Relaxed point defects in Cu2CdSnTe2S2 (Fmm2)

Each is one defect in a periodic cell, named by the atoms that it adds and removes. Nearby atoms may have rearranged, and its site needn't be the most stable one. Unless it was free, the lattice is the bulk crystal's, which may come from another functional.

Te in place of one Cu atom (Cd6Cu11S12Sn6Te13, charge +1), loosely relaxed in r2SCAN+rVV10:
48
Lattice="-4.1552 8.3332 5.7905 -4.1552 8.3332 -5.7905 -8.3103 -8.3332 0" pbc="T T T"
Cu -6.242 6.198 -5.756
Te -10.258 2.019 -4.833
S -6.099 4.13 -4.747
Cd -4.324 8.216 -3.4
Cd -8.205 4.165 -3.273
Sn -12.512 4.307 -3.284
Sn -8.373 8.324 -3.281
Sn -8.268 -0.052 -3.182
Sn -4.124 4.143 -3.244
Te -12.47 2.082 -1.654
Te -8.309 10.457 -1.565
Te -8.268 -2.17 -1.489
Te -4.154 2.073 -1.496
Te -4.118 6.236 -1.465
Te -8.296 6.281 -1.471
Te -12.457 6.352 -1.489
Te -8.321 2.071 -1.412
Cu -14.565 5.933 -0.17
Cu -6.173 -1.752 -0.139
Cu -2.017 2.058 -0.1
Cu -6.242 10.319 -0.091
Cu -10.341 -2.088 -0.002
Cu -10.496 2.063 -0.031
Cu -6.241 2.205 0.006
Cu -10.392 6.257 0.007
Cu -6.208 6.268 -0.017
Cu -10.326 10.393 -0.001
S -10.34 4.142 0.949
S -10.281 -4.195 0.959
S -10.522 -0.004 0.993
S -2.263 -0.021 0.965
S -6.367 4.244 1.021
S -10.493 8.319 1.027
S -6.142 8.313 0.967
S -6.33 12.335 1.014
S -6.218 0.164 1.069
S -6.283 -3.638 1.17
S -14.466 7.733 1.23
Cd -4.157 4.173 2.312
Cd -8.413 0.108 2.44
Cd -12.468 4.128 2.378
Cd -8.3 8.39 2.366
Sn -8.381 4.211 2.49
Sn -4.192 8.301 2.493
Te -12.392 2.042 4.223
Te -4.203 6.188 4.244
Te -8.252 6.327 4.233
Te -8.292 2.164 4.401

Te in place of one Cu atom (Cd6Cu11S12Sn6Te13, charge +2, atomic moments summing to 0.7 μB), loosely relaxed in r2SCAN+rVV10:
48
Lattice="-4.1552 8.3332 5.7905 -4.1552 8.3332 -5.7905 -8.3103 -8.3332 0" pbc="T T T"
Cu -6.203 6.201 -5.743
Te -10.123 2.11 -5.142
S -6.088 4.13 -4.725
Cd -4.268 8.206 -3.461
Cd -8.214 4.188 -3.276
Sn -12.53 4.278 -3.277
Sn -8.387 8.323 -3.265
Sn -8.272 -0.076 -3.174
Sn -4.12 4.141 -3.227
Te -12.486 2.045 -1.691
Te -8.278 10.456 -1.56
Te -8.288 -2.176 -1.479
Te -4.175 2.061 -1.481
Te -12.437 6.317 -1.48
Te -8.288 6.284 -1.456
Te -4.124 6.255 -1.487
Te -8.348 2.077 -1.447
Cu -6.204 -1.737 -0.13
Cu -10.514 2.072 -0.055
Cu -14.543 5.937 -0.137
Cu -6.214 10.31 -0.077
Cu -10.365 -2.061 0.001
Cu -2.118 2.073 0.006
Cu -6.274 2.201 -0.001
Cu -10.367 6.249 0.008
Cu -6.201 6.254 0.001
Cu -10.215 10.372 0.101
S -10.364 4.128 0.938
S -10.315 -4.163 0.982
S -10.539 0.023 0.995
S -2.278 -0.036 0.99
S -6.409 4.228 1.04
S -6.136 8.297 0.998
S -6.338 12.328 1.019
S -6.23 0.173 1.068
S -14.423 7.832 1.121
S -10.486 8.303 1.055
S -6.289 -3.623 1.167
Cd -4.195 4.181 2.333
Cd -8.437 0.01 2.404
Cd -12.482 4.16 2.365
Cd -8.29 8.35 2.397
Sn -8.432 4.244 2.493
Sn -4.19 8.294 2.517
Te -12.558 2.083 4.243
Te -8.093 2.115 4.334
Te -4.176 6.196 4.265
Te -8.251 6.301 4.293

Te in place of one Cd atom (Cd5Cu12S12Sn6Te13, charge +2), loosely relaxed in r2SCAN+rVV10:
48
Lattice="-4.1552 8.3332 5.7905 -4.1552 8.3332 -5.7905 -8.3103 -8.3332 0" pbc="T T T"
Cu -10.312 2.058 -5.733
Cd -8.322 4.224 -3.413
Sn -8.235 0.015 -3.311
Sn -12.46 4.166 -3.277
Sn -4.196 4.199 -3.334
Sn -8.523 8.347 -3.25
Te -4.752 8.309 -3.205
Te -8.285 -2.083 -1.561
Te -8.264 2.132 -1.565
Te -4.196 2.167 -1.502
Te -8.217 6.257 -1.514
Te -8.215 10.42 -1.502
Te -12.322 2.049 -1.418
Te -12.396 6.19 -1.426
Te -4.034 6.258 -1.395
Cu -2.092 2.126 -0.052
Cu -6.269 -2.087 -0.003
Cu -2.115 -2.056 -0.025
Cu -6.265 2.064 0.007
Cu -10.277 6.249 0.011
Cu -14.494 6.286 0.015
Cu -10.312 10.396 -0.037
Cu -10.24 -2.063 0.083
Cu -10.222 2.048 0.071
Cu -6.154 6.229 0.072
Cu -6.13 10.402 0.051
S -2.647 0.041 0.752
S -10.308 -4.165 1.044
S -6.336 -4.169 1.008
S -6.298 -0.018 1.005
S -10.29 4.136 1.027
S -6.341 4.145 1.039
S -14.285 8.325 0.983
S -10.388 8.328 1.014
S -10.315 12.507 0.964
S -6.338 12.5 1.005
S -10.489 -0.008 1.08
S -6.107 8.313 1.055
Cd -12.479 4.146 2.401
Cd -8.281 8.373 2.441
Cd -8.366 -0.045 2.507
Sn -8.323 4.128 2.543
Cd -4.192 4.181 2.457
Sn -4.162 8.35 2.6
Te -12.413 2.126 4.346
Te -8.269 2.064 4.325
Te -8.351 6.251 4.276
Te -4.139 6.258 4.341

Cu in place of one S atom (Cd6Cu13S11Sn6Te12, charge +1), loosely relaxed in r2SCAN+rVV10:
48
Lattice="-4.1552 8.3332 5.7905 -4.1552 8.3332 -5.7905 -8.3103 -8.3332 0" pbc="T T T"
Cu -6.246 6.22 -5.771
S -10.428 4.091 -4.746
S -6.14 4.178 -4.726
S -6.345 8.26 -4.695
Cd -12.464 0.009 -3.363
Cd -8.299 4.2 -3.302
Sn -8.412 0.046 -3.235
Sn -12.368 4.135 -3.192
Sn -4.13 4.19 -3.221
Sn -8.33 8.347 -3.168
Te -12.523 6.353 -1.612
Te -4.104 2.074 -1.482
Te -12.432 2.032 -1.377
Te -8.194 2.102 -1.368
Te -8.328 6.257 -1.422
Te -4.195 6.296 -1.387
Te -8.278 10.444 -1.404
Te -8.278 -1.985 -1.328
Cu -10.388 -2.543 -0.099
Cu -10.312 2.479 -0.099
Cu -14.616 6.23 -0.08
Cu -2.024 1.936 -0.002
Cu -10.497 6.353 -0.022
Cu -10.429 10.448 0.038
Cu -6.152 -2.122 0.119
Cu -6.09 2.092 0.123
Cu -6.289 6.295 0.132
Cu -6.223 10.395 0.138
Cu -10.45 -0.03 0.232
S -14.495 8.297 0.993
S -10.233 -4.396 1.135
S -6.104 -0.018 1.07
S -6.346 4.173 1.083
S -10.391 4.331 1.141
S -10.562 8.389 1.092
S -6.321 12.533 1.055
S -6.102 8.336 1.152
Cd -8.554 0.024 2.106
Sn -12.147 -0.006 2.266
Cd -8.346 8.342 2.417
Cd -4.166 4.163 2.499
Cd -12.559 4.207 2.584
Sn -8.335 4.175 2.578
Te -12.452 1.989 4.215
Te -8.304 1.983 4.2
Te -4.205 6.34 4.207
Te -8.314 6.281 4.313
Cu -10.385 2.047 5.716

Cu in place of one S atom (Cd6Cu13S11Sn6Te12, charge -1), loosely relaxed in r2SCAN+rVV10:
48
Lattice="-4.1552 8.3332 5.7905 -4.1552 8.3332 -5.7905 -8.3103 -8.3332 0" pbc="T T T"
S -10.371 -0.072 -4.774
S -10.48 4.109 -4.726
S -6.284 8.173 -4.702
Cd -8.264 4.175 -3.43
Sn -4.248 4.659 -3.399
Sn -8.419 -0.011 -3.23
Cd -4.149 8.223 -3.242
Sn -8.315 8.297 -3.226
Sn -12.354 4.18 -3.084
Te -12.438 6.532 -1.731
Te -8.131 2.118 -1.484
Te -4.081 2.461 -1.475
Te -8.246 6.19 -1.475
Te -8.247 10.377 -1.453
Te -8.141 -2.099 -1.429
Te -12.282 2.029 -1.336
Te -4.022 6.568 -0.902
Cu -14.469 6.214 -0.152
Cu -10.143 -2.682 -0.088
Cu -10.451 6.276 -0.088
Cu -10.431 10.246 -0.08
Cu -2.076 1.878 0.043
Cu -10.374 14.449 -0.018
Cu -6.076 2.099 0.086
Cu -10.112 2.201 0.107
Cu -6.158 10.382 0.077
Cu -6.093 -2.095 0.156
Cu -6.321 6.326 0.235
Cu -10.765 -0.168 0.316
S -10.417 12.316 0.846
S -6.271 12.52 0.957
S -6.131 0.016 1.1
S -10.348 4.235 1.081
S -6.4 4.176 1.12
S -10.564 8.286 1.105
S -10.186 -4.471 1.226
S -6.351 8.407 1.247
Cd -8.785 0.351 1.893
Sn -12.377 -0.043 2.298
Cd -12.568 4.123 2.472
Cd -4.182 4.123 2.476
Sn -8.375 4.243 2.62
Cd -8.494 8.644 2.614
Te -12.506 1.976 4.243
Te -8.359 2.016 4.207
Te -4.149 6.27 4.23
Te -8.294 6.395 4.308
Cu -10.433 2.027 5.75

Cu in place of one S atom (Cd6Cu13S11Sn6Te12, charge -3), loosely relaxed in r2SCAN+rVV10:
48
Lattice="-4.1552 8.3332 5.7905 -4.1552 8.3332 -5.7905 -8.3103 -8.3332 0" pbc="T T T"
S -10.361 -0.095 -4.735
S -10.476 4.078 -4.705
S -6.293 8.3 -4.714
Cd -8.253 4.196 -3.458
Sn -4.241 4.714 -3.54
Sn -8.395 -0.052 -3.213
Cd -4.177 7.942 -3.247
Sn -8.31 8.31 -3.247
Sn -12.321 4.057 -2.981
Te -8.146 -2.214 -1.556
Te -12.345 6.446 -1.634
Te -8.119 2.125 -1.534
Te -4.111 2.544 -1.503
Te -8.16 6.209 -1.48
Te -8.305 10.42 -1.498
Te -12.346 1.774 -1.313
Te -3.906 6.434 -0.816
Cu -14.443 6.22 -0.156
Cu -10.545 10.247 -0.188
Cu -10.151 2.341 -0.072
Cu -10.346 6.292 -0.039
Cu -14.536 10.322 -0.023
Cu -6.239 10.326 0.049
Cu -10.308 14.542 0.008
Cu -6.146 -2.146 0.111
Cu -6.093 2.122 0.096
Cu -2.126 2.09 0.104
Cu -9.92 -2.233 0.273
Cu -10.933 0.039 0.303
Cu -6.229 6.349 0.3
S -10.453 12.315 0.793
S -6.227 12.486 0.885
S -6.081 -0.008 1.044
S -10.304 4.247 1.068
S -6.395 4.184 1.147
S -10.554 8.321 1.097
S -10.148 -4.254 1.295
S -6.528 8.398 1.278
Cd -8.82 -0.13 1.727
Sn -12.493 0.16 2.299
Cd -12.544 4.009 2.401
Cd -4.148 4.238 2.488
Sn -8.367 4.14 2.65
Cd -8.579 8.614 2.737
Te -8.433 1.802 4.055
Te -4.127 6.388 4.23
Te -8.269 6.296 4.341
Te -12.536 2.07 4.375

Cu in place of one S atom (Cd6Cu13S11Sn6Te12, charge -2, atomic moments summing to 0.7 μB), loosely relaxed in r2SCAN+rVV10:
48
Lattice="-4.1552 8.3332 5.7905 -4.1552 8.3332 -5.7905 -8.3103 -8.3332 0" pbc="T T T"
S -10.362 -0.072 -4.766
S -10.502 4.113 -4.714
S -6.28 8.193 -4.695
Cd -8.277 4.189 -3.45
Sn -4.233 4.694 -3.46
Sn -8.412 -0.027 -3.219
Cd -4.141 8.186 -3.235
Sn -8.306 8.304 -3.225
Sn -12.373 4.166 -3.062
Te -12.425 6.537 -1.736
Te -8.135 -2.15 -1.477
Te -8.117 2.132 -1.535
Te -4.093 2.501 -1.486
Te -8.24 6.199 -1.481
Te -8.26 10.38 -1.454
Te -12.263 1.999 -1.334
Te -4.006 6.557 -0.884
Cu -14.449 6.221 -0.151
Cu -10.122 -2.672 -0.086
Cu -10.443 6.27 -0.082
Cu -10.452 10.231 -0.093
Cu -10.368 14.456 0.013
Cu -2.1 1.908 0.056
Cu -6.089 2.109 0.079
Cu -10.075 2.175 0.088
Cu -6.156 10.375 0.058
Cu -6.117 -2.1 0.152
Cu -6.315 6.333 0.245
Cu -10.788 -0.164 0.348
S -10.439 12.298 0.848
S -14.53 4.18 0.934
S -6.103 0.018 1.086
S -10.315 4.216 1.058
S -6.397 4.184 1.124
S -10.564 8.279 1.107
S -6.426 8.412 1.238
S -10.213 -4.443 1.256
Cd -8.781 0.333 1.835
Sn -12.431 -0.003 2.311
Cd -12.53 4.063 2.451
Cd -4.194 4.163 2.502
Sn -8.37 4.237 2.629
Cd -8.522 8.646 2.651
Te -8.368 1.984 4.182
Te -12.508 1.995 4.303
Te -4.154 6.294 4.27
Te -8.29 6.376 4.326
Cu -10.407 2.033 5.771

Cu in place of one Te atom (Cd6Cu13S12Sn6Te11, charge +1), loosely relaxed in r2SCAN+rVV10:
48
Lattice="-4.1552 8.3332 5.7905 -4.1552 8.3332 -5.7905 -8.3103 -8.3332 0" pbc="T T T"
Cu -6.24 6.275 -5.76
S -10.36 0.019 -4.732
S -6.271 8.359 -4.717
Cd -8.366 4.207 -3.422
Sn -8.354 0.02 -3.29
Sn -4.219 4.29 -3.314
Sn -8.283 8.346 -3.278
Cd -12.472 0.617 -3.165
Sn -12.467 3.593 -3.224
Te -12.518 5.924 -1.606
Te -4.088 6.48 -1.553
Te -8.275 -2.033 -1.473
Te -8.436 2.128 -1.521
Te -4.166 2.186 -1.526
Te -8.32 6.261 -1.513
Te -8.146 10.464 -1.519
Cu -12.519 0.614 -0.315
Cu -6.293 2.086 -0.063
Cu -10.476 6.216 -0.102
Cu -6.196 6.212 -0.099
Cu -10.306 10.393 -0.068
Cu -10.365 -2.119 0.021
Cu -6.18 -2.104 0.011
Cu -2.078 2.086 0.008
Cu -14.504 6.301 -0.004
Cu -14.401 10.421 -0.024
Cu -10.316 2.046 0.237
Cu -6.334 10.406 0.296
S -10.269 -4.171 1.032
S -6.355 -4.19 1
S -10.637 -0.006 1.035
S -6.092 -0.002 0.98
S -10.322 4.17 1.029
S -6.324 4.171 0.984
S -10.549 8.301 0.954
S -6.082 8.312 1.017
S -10.342 12.465 0.972
S -6.315 12.533 1.047
Cd -8.209 -0.241 2.423
Cd -4.142 4.206 2.358
Cd -8.456 8.421 2.41
Sn -8.292 4.132 2.507
Cd -12.471 4.218 2.463
Sn -4.213 8.335 2.724
Te -8.222 1.963 4.194
Te -8.279 6.281 4.234
Te -4.149 6.199 4.338
Te -12.406 2.162 4.354

Cu in place of one Te atom (Cd6Cu13S12Sn6Te11, charge -1), loosely relaxed in r2SCAN+rVV10:
48
Lattice="-4.1552 8.3332 5.7905 -4.1552 8.3332 -5.7905 -8.3103 -8.3332 0" pbc="T T T"
Cu -6.199 6.282 -5.733
S -10.304 -0.001 -4.754
S -6.159 4.138 -4.771
S -6.308 8.387 -4.739
Sn -12.491 3.628 -3.365
Cd -8.341 4.144 -3.386
Sn -8.305 -0.001 -3.29
Cd -12.463 0.585 -3.258
Sn -4.192 4.357 -3.256
Sn -8.318 8.361 -3.284
Te -12.467 5.891 -1.587
Te -4.134 6.579 -1.591
Te -8.298 -2.116 -1.544
Te -8.551 2.074 -1.484
Te -4.26 2.198 -1.544
Te -8.291 6.249 -1.533
Te -8.063 10.433 -1.461
Cu -12.48 2.269 -1.174
Cu -10.421 -2.096 -0.052
Cu -2.151 2.105 -0.061
Cu -10.415 6.198 -0.076
Cu -6.172 6.252 -0.063
Cu -10.269 10.396 -0.057
Cu -6.24 -2.079 -0.002
Cu -6.386 2.101 -0.042
Cu -14.482 6.264 -0.021
Cu -14.446 10.417 -0.044
Cu -10.586 2.001 0.227
Cu -6.083 10.4 0.255
S -6.302 -4.173 0.979
S -10.349 -4.149 0.965
S -6.165 0.013 1.006
S -10.257 4.106 0.999
S -6.279 4.191 0.996
S -10.476 8.288 0.976
S -6.343 12.509 1.042
S -10.475 -0.085 1.101
S -6.152 8.283 1.085
Cd -12.442 4.116 2.355
Cd -4.142 4.163 2.413
Cd -8.279 -0.226 2.5
Sn -8.27 4.2 2.525
Cd -8.359 8.379 2.454
Sn -4.162 8.317 2.571
Te -8.209 2.014 4.228
Te -12.443 2.103 4.301
Te -4.138 6.221 4.323
Te -8.275 6.291 4.332

Cu in place of one Te atom (Cd6Cu13S12Sn6Te11, charge -3), loosely relaxed in r2SCAN+rVV10:
48
Lattice="-4.1552 8.3332 5.7905 -4.1552 8.3332 -5.7905 -8.3103 -8.3332 0" pbc="T T T"
Cu -10.203 2.154 -5.733
Cu -6.113 6.323 -5.661
S -6.206 4.111 -4.765
S -5.852 8.477 -4.755
S -10.51 4.225 -4.73
S -10.356 0.098 -4.623
Sn -8.202 7.759 -3.682
Sn -8.3 -0.033 -3.28
Cd -8.363 4.229 -3.298
Sn -12.467 3.926 -3.158
Sn -4.275 4.33 -3.237
Cd -12.519 0.747 -2.935
Te -8.24 -2.191 -1.611
Te -12.594 6.313 -1.627
Te -4.059 6.532 -1.552
Te -8.144 10.017 -1.645
Te -8.38 2.057 -1.5
Te -4.104 2.184 -1.503
Te -8.333 6.065 -1.184
Cu -12.408 2.554 -1.014
Cu -10.316 -2.212 -0.067
Cu -1.936 2.119 -0.081
Cu -10.587 6.15 -0.058
Cu -10.227 10.348 -0.102
Cu -6.201 -2.02 0.006
Cu -6.239 2.181 -0.022
Cu -6.067 6.203 0.004
Cu -14.57 6.431 0.026
Cu -6.373 10.366 0.147
Cu -10.321 1.748 0.166
S -11.155 3.786 0.387
S -6.381 0.092 0.946
S -10.228 -4.207 1.035
S -10.48 8.239 1.003
S -6.521 12.534 0.968
S -10.529 -0.227 1.074
S -6.079 4.183 1.114
S -6.125 8.308 1.058
Sn -8.455 4.429 2.175
Cd -12.676 4.073 2.331
Cd -8.34 0.195 2.487
Cd -4.029 3.912 2.533
Cd -8.351 8.361 2.489
Sn -4.19 8.244 2.598
Te -12.281 2.081 4.239
Te -8.191 2.316 4.247
Te -4.13 6.124 4.28
Te -8.188 6.339 4.386

Cu in place of one Cd atom (Cd5Cu13S12Sn6Te12, charge -1), loosely relaxed in r2SCAN+rVV10:
48
Lattice="-4.1552 8.3332 5.7905 -4.1552 8.3332 -5.7905 -8.3103 -8.3332 0" pbc="T T T"
Cu -10.419 2.043 -5.714
Cu -6.198 6.292 -5.692
S -10.49 -0.016 -4.655
S -6.117 4.147 -4.733
S -10.502 4.167 -4.741
S -6.146 8.337 -4.638
Cd -8.315 4.178 -3.366
Cu -4.165 8.326 -3.435
Sn -8.428 0.003 -3.267
Sn -8.211 8.349 -3.26
Sn -12.486 4.115 -3.212
Sn -4.14 4.233 -3.203
Te -12.455 1.906 -1.632
Te -4.14 6.437 -1.613
Te -8.299 -2.083 -1.493
Te -8.295 2.1 -1.489
Te -4.11 2.097 -1.477
Te -12.492 6.268 -1.481
Te -8.304 6.254 -1.481
Te -8.296 10.443 -1.489
Cu -10.442 -2.093 -0.033
Cu -6.215 -2.086 0.007
Cu -10.449 2.068 -0.046
Cu -6.21 2.079 0.009
Cu -10.408 6.244 0.01
Cu -6.168 6.249 -0.039
Cu -10.4 10.408 0.002
Cu -6.164 10.406 -0.04
Cu -2.03 2.038 0.051
Cu -14.588 6.291 0.052
S -10.287 -4.179 1.023
S -10.484 -0.006 1.034
S -6.083 -0.008 1.043
S -10.3 4.138 1.011
S -6.343 4.169 1.026
S -6.144 8.319 1.034
S -6.344 12.489 1.021
S -10.544 8.33 1.054
Cd -8.283 -0.002 2.41
Cd -12.478 4.187 2.394
Cd -4.162 4.169 2.398
Cd -8.347 8.36 2.423
Sn -8.327 4.178 2.549
Sn -4.161 8.343 2.537
Te -12.443 2.124 4.279
Te -8.338 2.069 4.308
Te -4.164 6.235 4.282
Te -8.257 6.286 4.323

Cu in place of one Sn atom (Cd6Cu13S12Sn5Te12, charge -3), loosely relaxed in r2SCAN+rVV10:
48
Lattice="-4.1552 8.3332 5.7905 -4.1552 8.3332 -5.7905 -8.3103 -8.3332 0" pbc="T T T"
S -6.165 4.146 -4.754
S -10.489 4.156 -4.756
Cd -8.331 4.208 -3.361
Cd -4.169 8.337 -3.418
Sn -12.487 4.164 -3.258
Sn -4.161 4.19 -3.261
Sn -8.317 -0.006 -3.237
Sn -8.354 8.369 -3.237
Te -8.314 -2.145 -1.535
Te -12.463 2.062 -1.489
Te -8.303 2.126 -1.495
Te -4.152 2.089 -1.494
Te -12.431 6.266 -1.477
Te -8.241 6.266 -1.477
Te -4.124 6.29 -1.478
Te -8.276 10.492 -1.5
Cu -6.26 -2.089 0.003
Cu -6.224 2.103 0.017
Cu -2.025 2.091 -0.034
Cu -14.597 6.243 -0.047
Cu -10.339 6.234 0.02
Cu -10.37 10.394 0
Cu -10.357 -2.044 0.067
Cu -10.39 1.998 0.055
Cu -6.184 6.317 0.118
Cu -6.237 10.355 0.085
S -10.323 -4.169 1.042
S -6.189 -0.008 1.037
S -2.227 -0.001 1.032
S -10.296 4.126 1.036
S -14.432 8.315 1.009
S -6.322 12.487 1.034
S -10.581 -0.017 1.097
S -6.326 4.184 1.069
S -10.46 8.323 1.07
S -6.021 8.343 1.147
Cu -12.437 0.002 2.422
Cd -8.455 -0.014 2.358
Cd -8.185 8.358 2.363
Cd -12.484 3.976 2.507
Cd -4.149 4.37 2.539
Sn -8.326 4.173 2.556
Te -12.466 1.897 4.227
Te -4.161 6.466 4.244
Te -8.302 2.054 4.294
Te -8.313 6.289 4.303
Cu -10.447 2.074 5.745
Cu -6.184 6.261 5.76

Cu in place of one Sn atom (Cd6Cu13S12Sn5Te12, charge -2, atomic moments summing to 0.8 μB), loosely relaxed in r2SCAN+rVV10:
48
Lattice="-4.1552 8.3332 5.7905 -4.1552 8.3332 -5.7905 -8.3103 -8.3332 0" pbc="T T T"
S -10.503 4.149 -4.753
S -6.153 4.173 -4.762
S -6.389 8.34 -4.739
Cd -8.333 4.208 -3.368
Cd -4.169 8.346 -3.405
Sn -8.303 -0.029 -3.237
Sn -12.485 4.154 -3.242
Sn -4.168 4.187 -3.243
Sn -8.363 8.395 -3.231
Te -8.31 -2.169 -1.539
Te -12.465 2.062 -1.482
Te -8.303 2.099 -1.508
Te -4.157 2.092 -1.494
Te -12.423 6.268 -1.475
Te -8.259 6.279 -1.484
Te -4.129 6.3 -1.475
Te -8.276 10.514 -1.501
Cu -14.597 6.226 -0.051
Cu -10.351 -2.052 0.047
Cu -6.259 -2.09 0.003
Cu -10.383 1.992 0.05
Cu -6.236 2.097 0.015
Cu -2.028 2.09 -0.032
Cu -10.337 6.223 0.035
Cu -10.36 10.41 0.004
Cu -6.2 6.308 0.098
Cu -6.243 10.361 0.088
S -10.309 -4.172 1.041
S -6.181 -0.009 1.037
S -10.288 4.109 1.044
S -14.421 8.309 1.028
S -6.337 12.491 1.036
S -10.561 -0.035 1.094
S -6.333 4.183 1.064
S -10.462 8.328 1.062
S -6.049 8.333 1.134
Cu -12.439 0.038 2.384
Cd -8.434 -0.008 2.372
Cd -8.205 8.361 2.373
Cd -12.482 3.958 2.484
Cd -4.148 4.388 2.51
Sn -8.319 4.172 2.563
Te -4.154 6.539 4.246
Te -12.466 1.839 4.251
Te -8.294 2.055 4.302
Te -8.315 6.293 4.303
Cu -10.44 2.061 5.754
Cu -6.183 6.267 5.758

Cd in place of one S atom (Cd7Cu12S11Sn6Te12, charge +2), relaxed in r2SCAN+rVV10:
48
Lattice="-4.1552 8.3332 5.7905 -4.1552 8.3332 -5.7905 -8.3103 -8.3332 0" pbc="T T T"
Cu -6.262 6.214 -5.727
S -10.454 4.113 -4.75
S -6.152 4.168 -4.726
S -6.316 8.272 -4.704
Cd -12.457 0.004 -3.34
Sn -8.414 0.03 -3.271
Cd -8.318 4.218 -3.333
Sn -12.405 4.146 -3.225
Sn -4.159 4.173 -3.225
Sn -8.272 8.341 -3.171
Te -4.108 2.062 -1.498
Te -12.563 6.277 -1.521
Te -8.197 -2.025 -1.404
Te -12.478 2.059 -1.4
Te -8.16 2.104 -1.422
Te -8.343 6.246 -1.431
Te -4.212 6.269 -1.409
Te -8.305 10.437 -1.434
Cu -10.346 -2.66 -0.293
Cu -10.309 2.66 -0.292
Cu -2.071 1.969 0.033
Cu -14.673 6.225 -0.04
Cu -10.493 6.346 -0.012
Cu -10.42 10.454 0.04
Cu -6.108 -2.125 0.089
Cu -6.084 2.101 0.095
Cu -6.296 6.283 0.114
Cu -6.263 10.385 0.123
Cd -10.196 0.007 0.357
S -6.027 -0.02 1.022
S -14.513 8.293 0.989
S -10.271 -4.365 1.12
S -6.358 4.165 1.06
S -10.384 4.342 1.137
S -6.181 8.326 1.133
S -10.581 8.39 1.054
S -6.359 12.516 1.053
Sn -12.351 -0.017 2.406
Cd -8.411 8.343 2.405
Cd -8.114 0.023 2.455
Cd -12.573 4.162 2.523
Cd -4.2 4.154 2.478
Sn -8.33 4.188 2.561
Te -12.497 2.024 4.273
Te -8.34 2.08 4.295
Te -8.278 6.292 4.295
Te -4.248 6.278 4.257
Cu -10.439 2.049 5.765

Cd in place of one S atom (Cd7Cu12S11Sn6Te12, charge -2), loosely relaxed in r2SCAN+rVV10:
48
Lattice="-4.1552 8.3332 5.7905 -4.1552 8.3332 -5.7905 -8.3103 -8.3332 0" pbc="T T T"
Cu -10.471 2.006 -5.782
S -10.373 -0.082 -4.773
S -10.528 4.096 -4.707
S -6.253 8.2 -4.682
Sn -4.297 4.706 -3.484
Cd -8.313 4.185 -3.425
Sn -8.418 -0.06 -3.239
Cd -4.122 8.17 -3.236
Sn -8.222 8.308 -3.181
Sn -12.454 4.176 -3.133
Te -12.366 6.417 -1.586
Te -8.054 -2.213 -1.547
Te -8.117 2.098 -1.53
Te -4.129 2.501 -1.506
Te -8.194 6.189 -1.458
Te -8.338 10.412 -1.451
Te -12.458 2.037 -1.414
Te -3.959 6.534 -0.924
Cu -10.246 2.536 -0.331
Cu -10.08 -2.771 -0.245
Cu -14.469 6.219 -0.129
Cu -10.536 10.249 -0.107
Cu -10.353 6.276 -0.016
Cu -10.332 14.476 0.049
Cu -6.074 -2.154 0.139
Cu -2.165 1.916 0.081
Cu -6.094 2.128 0.106
Cu -6.274 10.392 0.1
Cu -6.242 6.357 0.262
Cd -10.381 -0.109 0.449
S -10.51 12.304 0.85
S -6.249 12.525 0.944
S -5.936 -0.012 1.026
S -10.324 4.245 1.082
S -6.396 4.191 1.112
S -10.578 8.29 1.086
S -1.99 3.924 1.233
S -6.514 8.413 1.232
Cd -8.316 0.06 2.092
Sn -4.233 8.43 2.344
Cd -12.56 4 2.424
Cd -4.232 4.216 2.534
Sn -8.358 4.205 2.618
Cd -8.58 8.622 2.68
Te -8.443 1.975 4.193
Te -8.249 6.342 4.315
Te -4.154 6.347 4.276
Te -12.576 2.041 4.37

Cd in place of one S atom (Cd7Cu12S11Sn6Te12, charge +1, atomic moments summing to 0.7 μB), relaxed in r2SCAN+rVV10:
48
Lattice="-4.1552 8.3332 5.7905 -4.1552 8.3332 -5.7905 -8.3103 -8.3332 0" pbc="T T T"
Cu -6.248 6.216 -5.737
S -10.364 -0.04 -4.795
S -10.495 4.1 -4.742
S -6.128 4.169 -4.727
S -6.279 8.269 -4.694
Cd -8.32 4.225 -3.384
Cd -12.44 0.01 -3.313
Sn -8.419 0.026 -3.261
Sn -12.431 4.151 -3.192
Sn -4.154 4.181 -3.209
Sn -8.234 8.348 -3.17
Te -8.129 2.136 -1.472
Te -4.112 2.081 -1.47
Te -8.342 6.237 -1.456
Te -12.535 6.304 -1.516
Te -8.194 -2.065 -1.446
Te -12.459 2.058 -1.371
Te -4.19 6.277 -1.386
Te -8.308 10.457 -1.447
Cu -10.322 -2.673 -0.292
Cu -10.269 2.646 -0.303
Cu -14.662 6.229 -0.054
Cu -2.048 1.956 0.02
Cu -10.481 6.344 -0.004
Cu -10.417 10.456 0.043
Cu -6.147 -2.127 0.124
Cu -6.098 2.1 0.127
Cu -6.3 6.285 0.099
Cu -6.272 10.401 0.113
Cd -10.144 0.006 0.427
S -6.362 12.53 1.049
S -10.276 -4.376 1.13
S -5.981 -0.019 1.051
S -6.364 4.175 1.069
S -10.355 4.327 1.128
S -6.324 8.333 1.115
S -10.587 8.389 1.059
Sn -12.428 -0.023 2.307
Cd -8.177 0.038 2.377
Cd -12.556 4.127 2.499
Cd -4.199 4.187 2.48
Cd -8.465 8.337 2.469
Sn -8.326 4.176 2.586
Te -12.487 1.994 4.241
Te -4.244 6.311 4.24
Te -8.323 2.06 4.311
Te -8.298 6.269 4.335
Cu -10.44 2.047 5.757
